Relaxed structures from a DFT study of the aqueous oxidation of the Si-C bond of Si(OH)3-CH2SiH3 (a cluster model of SiC or SiCO) by H2O2 with F⁻; 3 further explicit waters, its parts already together, multistep oxidation

They can include metastable forms and fragments. Learned potentials proposed many of the starting structures.

The reactants' complex (1 C, 1 F, 16 H, 8 O and 2 Si atoms, charge -1, singlet), relaxed in B3LYP-D4 in a continuum of water:
28
pbc="F F F"
O -1.762 -0.262 -0.815
Si -0.445 0.694 -0.607
O -0.342 1.173 0.974
O 0.945 -0.088 -1.016
C -0.617 2.179 -1.692
Si -0.496 1.913 -3.542
O 1.958 -1.854 0.79
O 2.847 -1.322 1.793
F -0.074 -2.632 2.046
O -1.229 -0.471 2.855
O -1.64 -2.818 -0.011
O 2.207 1.287 1.954
H -1.716 -1.217 -0.531
H -0.733 0.573 1.677
H 1.348 -0.705 -0.355
H -1.594 2.647 -1.479
H 0.156 2.914 -1.404
H -0.742 3.185 -4.273
H -1.499 0.92 -4.01
H 0.852 1.421 -3.928
H 1.156 -2.177 1.329
H 2.607 -0.351 1.823
H -0.806 -1.337 2.583
H -2.184 -0.626 2.803
H -1.203 -3.379 -0.67
H -1.027 -2.811 0.777
H 1.288 1.332 1.59
H 2.744 1.811 1.341

The products' complex (1 C, 1 F, 16 H, 8 O and 2 Si atoms, charge -1, singlet), relaxed in B3LYP-D4 in a continuum of water:
28
pbc="F F F"
O -0.449 1.318 1.794
Si -0.766 1.317 0.199
O 0.437 1.868 -0.739
O -2.073 2.303 0.083
C -2.022 -1.138 0.247
Si -3.615 -1.24 -0.768
O 0.427 -0.998 -2.598
O -1.108 -0.2 -0.353
F 2.389 0.267 -1.183
O 1.917 0.295 2.479
O 1.794 -1.67 0.532
O 3.648 1.592 0.721
H 0.433 0.954 2.093
H 1.212 1.258 -0.932
H -2.507 2.387 -0.778
H -1.527 -2.124 0.275
H -2.24 -0.863 1.293
H -4.529 -2.24 -0.159
H -3.293 -1.648 -2.159
H -4.284 0.085 -0.8
H 1.239 -0.586 -2.23
H -0.233 -0.8 -1.903
H 2.579 0.838 1.989
H 1.861 -0.519 1.922
H 2.025 -0.981 -0.144
H 0.857 -1.858 0.374
H 4.567 1.294 0.787
H 3.263 1.088 -0.043

An intermediate (1 C, 1 F, 16 H, 8 O and 2 Si atoms, charge -1, singlet), relaxed in B3LYP-D4 in a continuum of water:
28
pbc="F F F"
O -0.991 1.797 1.024
Si -0.537 0.547 -0.022
O -1.066 1.394 -1.474
O -1.634 -0.732 -0.216
C 1.22 0.341 -0.654
Si 1.533 -1.303 -1.484
O -0.909 -0.638 2.555
O 0.07 -0.379 1.524
F 2.015 0.112 2.784
O -1.638 -2.967 1.286
O 0.872 2.684 2.906
O -0.209 1.138 -4.034
H -1.36 2.563 0.562
H -2.007 1.622 -1.511
H -2.171 -0.67 -1.018
H 1.959 0.438 0.157
H 1.436 1.134 -1.388
H 2.916 -1.376 -2.031
H 0.599 -1.528 -2.62
H 1.369 -2.437 -0.537
H -1.191 -1.556 2.316
H 1.157 -0.108 2.197
H -0.855 -3.503 1.09
H -1.645 -2.261 0.591
H 1.417 1.879 2.996
H 0.186 2.41 2.256
H -0.508 1.201 -3.09
H -0.026 0.196 -4.165
